Relaxed crystal structures

Bi12RuO20 (I23), relaxed in HSE06:
{"group": "I23", "cell": {"a": 10.26}, "sites": [["Bi", "24f", 0.0177, 0.1767, 0.3192], ["Ru", "2a", 0, 0, 0], ["O", "8c", 0.1914, 0.1914, 0.1914], ["O", "8c", 0.3945, 0.3945, 0.3945], ["O", "24f", 0.0123, 0.3659, 0.7412]]}

Na3RuH7 (P42/mnm), relaxed in HSE06:
{"group": "P4_2/mnm", "cell": {"a": 9.5, "c": 5.26}, "sites": [["Na", "4f", 0.1156, 0.1156, 0], ["Na", "8i", 0.2005, 0.4666, 0], ["Ru", "4g", 0.2021, 0.7979, 0], ["H", "4g", 0.3245, 0.6755, 0], ["H", "8i", 0.07, 0.6746, 0], ["H", "8j", 0.2577, 0.2577, 0.2083], ["H", "8j", 0.3948, 0.3948, 0.3044]]}

RuIr2Te6 (C2/m), relaxed in HSE06:
{"group": "C2/m", "cell": {"a": 19.821, "b": 4.01, "c": 5.31, "beta": 90.9}, "sites": [["Ru", "2a", 0, 0, 0], ["Ir", "4i", 0.3408, 0, 0.4881], ["Te", "4i", 0.1193, 0, 0.7908], ["Te", "4i", 0.216, 0, 0.2614], ["Te", "4i", 0.4577, 0, 0.7167]]}

RuIr2Te6 (C2/m), relaxed in HSE06:
{"group": "C2/m", "cell": {"a": 20.222, "b": 3.884, "c": 5.558, "beta": 90.56}, "sites": [["Ru", "2a", 0, 0, 0], ["Ir", "4i", 0.334, 0, 0.0004], ["Te", "4i", 0.1106, 0, 0.2526], ["Te", "4i", 0.4462, 0, 0.2521], ["Te", "4i", 0.7786, 0, 0.2461]]}

Y6RuSe5 (C2/m), relaxed in HSE06:
{"group": "C2/m", "cell": {"a": 7.141, "b": 12.34, "c": 7.118, "beta": 109.32}, "sites": [["Y", "4i", 0.2265, 0, 0.7666], ["Y", "8j", 0.2301, 0.1534, 0.2316], ["Ru", "2a", 0, 0, 0], ["Se", "2d", 0, 0.5, 0.5], ["Se", "4g", 0, 0.3349, 0], ["Se", "4h", 0, 0.1764, 0.5]]}

TmRuPO (P4/nmm), relaxed in HSE06:
{"group": "P4/nmm", "origin": 2, "cell": {"a": 3.936, "c": 7.728}, "sites": [["Tm", "2c", 0.25, 0.25, 0.3694], ["Ru", "2a", 0.75, 0.25, 0], ["P", "2c", 0.25, 0.25, 0.8496], ["O", "2b", 0.75, 0.25, 0.5]]}

Sc7Ru2Te2 (Imm2), relaxed in HSE06:
{"group": "Imm2", "cell": {"a": 3.763, "b": 14.711, "c": 8.722}, "sites": [["Sc", "2a", 0, 0, 0], ["Sc", "4d", 0, 0.138, 0.4144], ["Sc", "4d", 0, 0.3145, 0.6323], ["Sc", "4d", 0, 0.3484, 0.2598], ["Ru", "4d", 0, 0.233, 0.9426], ["Te", "2a", 0, 0, 0.6618], ["Te", "2b", 0, 0.5, 0.7649]]}
